Relaxed structures: V5Se2S2

One point defect at a time was put into V5Se2S2: V vacancy (next to 2 S, 2 Se and 8 V); S-on-Se antisite; V-on-Se antisite. The perfect cell has 27 atoms. Its lattice was held, and the atoms relaxed.

A neutral V vacancy (next to 2 S, 2 Se and 8 V) in V5Se2S2 (C2/m), 27-atom cell, relaxed in r2SCAN:
{"group": "C2/m", "cell": {"a": 12.705, "b": 9.735, "c": 8.879, "beta": 132.99}, "sites": [["S", "4i", 0.2493, 0, 0.1834], ["S", "8j", 0.2377, 0.1644, 0.8053], ["Se", "4i", 0.0613, 0, 0.3379], ["Se", "8j", 0.0594, 0.3343, 0.3517], ["V", "4g", 0, 0.3399, 0], ["V", "4i", 0.1269, 0.5, 0.925], ["V", "4i", 0.1939, 0.5, 0.3143], ["V", "8j", 0.1278, 0.17, 0.9309], ["V", "8j", 0.1919, 0.1741, 0.3122]]}

A neutral V vacancy (next to 2 S, 2 Se and 8 V) in V5Se2S2 (C2/m), 27-atom cell, relaxed in PBEsol:
{"group": "C2/m", "cell": {"a": 12.596, "b": 9.561, "c": 8.802, "beta": 132.98}, "sites": [["S", "4i", 0.2481, 0.5, 0.8121], ["S", "8j", 0.2377, 0.1651, 0.8026], ["Se", "4i", 0.0584, 0, 0.3409], ["Se", "8j", 0.0578, 0.334, 0.3514], ["V", "4g", 0, 0.3388, 0], ["V", "4i", 0.1275, 0.5, 0.9248], ["V", "4i", 0.1952, 0.5, 0.3167], ["V", "8j", 0.1281, 0.169, 0.9294], ["V", "8j", 0.1925, 0.1714, 0.3141]]}

A neutral S-on-Se antisite in V5Se2S2 (C2/m), 27-atom cell, relaxed in r2SCAN:
27
Lattice="6.3524 4.8676 0.0049 -6.3524 4.8676 -0.0049 0.2933 -4.8676 6.4956" pbc="T T T"
V 6.346 4.866 0.009
V -0.006 6.492 0.004
V -2.003 1.671 0.529
V 4.327 3.245 0.502
V -2.003 4.819 0.529
S 2.142 3.245 1.253
S -4.214 4.859 1.267
S 2.138 6.498 1.271
V 0.556 1.638 2.006
V -5.797 3.245 2.003
V 0.556 4.852 2.006
S -1.225 3.245 2.205
Se -1.364 0.011 2.28
Se -1.364 6.479 2.28
Se 1.645 -1.623 4.226
Se 1.63 1.627 4.227
Se 1.63 4.863 4.227
V -0.314 3.245 4.41
V -0.282 -0.007 4.492
V 6.07 1.63 4.497
S -1.85 -1.623 5.234
S 4.51 0.003 5.247
S -1.843 1.62 5.242
V 2.313 0.013 6.006
V -4.039 1.61 6.001
V 2.312 3.245 6.003
V 0.297 -1.623 6.492

A neutral S-on-Se antisite in V5Se2S2 (C2/m), 27-atom cell, relaxed in PBEsol:
27
Lattice="6.2978 4.7805 0.0058 -6.2978 4.7805 -0.0058 0.2918 -4.7805 6.4399" pbc="T T T"
V 6.291 4.778 0.008
V -0.007 6.377 0.003
V -2.009 1.64 0.525
V 4.269 3.187 0.497
V -2.009 4.734 0.525
S 2.111 3.187 1.266
S -4.19 4.773 1.279
S 2.108 6.382 1.285
V 0.55 1.604 2.013
V -5.751 3.187 2.01
V 0.55 4.77 2.013
S -1.237 3.187 2.173
Se -1.383 0.011 2.257
Se -1.383 6.363 2.257
Se 1.662 -1.594 4.195
Se 1.646 1.598 4.194
Se 1.646 4.776 4.194
V -0.276 -0.005 4.429
V 6.022 1.599 4.434
V -0.309 3.187 4.351
S -1.821 -1.594 5.168
S 4.482 0.004 5.179
S -1.816 1.59 5.173
V 2.316 0.013 5.956
V -3.982 1.58 5.951
V 2.314 3.187 5.953
V 0.297 -1.594 6.436

A neutral V-on-Se antisite in V5Se2S2 (C2/m), 27-atom cell, relaxed in r2SCAN:
27
Lattice="6.3524 4.8676 0.0049 -6.3524 4.8676 -0.0049 0.2933 -4.8676 6.4956" pbc="T T T"
V 0.001 6.491 0.008
V -2.042 1.667 0.394
V 4.333 3.285 0.504
V -1.999 4.794 0.494
S 2.131 3.262 1.247
S -4.203 4.847 1.252
S 2.126 6.515 1.274
V -5.829 3.277 1.98
V 0.457 4.739 2.041
V 0.511 1.739 2.055
Se -1.389 0.1 2.269
Se -1.365 6.445 2.269
V -1.513 2.781 2.475
Se 1.649 -1.6 4.204
Se 1.673 1.631 4.24
Se 1.677 4.897 4.206
V -0.253 0.018 4.475
V 6.106 1.642 4.476
V -0.207 3.299 4.486
S -1.847 -1.594 5.186
S 4.52 -0.036 5.183
S -1.827 1.677 5.233
V 2.324 0.023 6.021
V -4.031 1.628 6.014
V 2.324 3.259 6.019
V 0.3 -4.832 6.489
V 0.275 -1.603 6.474

A neutral V-on-Se antisite in V5Se2S2 (C2/m), 27-atom cell, relaxed in PBEsol:
27
Lattice="6.2978 4.7805 0.0058 -6.2978 4.7805 -0.0058 0.2918 -4.7805 6.4399" pbc="T T T"
V -0.005 6.37 0.011
V -2.043 1.635 0.401
V 4.274 3.223 0.497
V -2.012 4.718 0.488
S 2.102 3.205 1.261
S -4.188 4.761 1.262
S 2.088 6.389 1.282
V 0.517 1.684 2.042
V -5.782 3.208 1.992
V 0.477 4.694 2.039
Se -1.406 0.089 2.248
Se -1.393 6.327 2.25
V -1.519 2.756 2.459
Se 1.672 -1.574 4.169
Se 1.686 1.601 4.2
Se 1.697 4.808 4.174
V -0.25 0.015 4.415
V 6.054 1.616 4.416
V -0.207 3.239 4.427
S -1.819 -1.569 5.127
S 4.49 -0.028 5.122
S -1.798 1.642 5.167
V 2.322 0.017 5.96
V -3.973 1.604 5.958
V 2.327 3.201 5.965
V 0.295 -4.748 6.434
V 0.277 -1.576 6.42
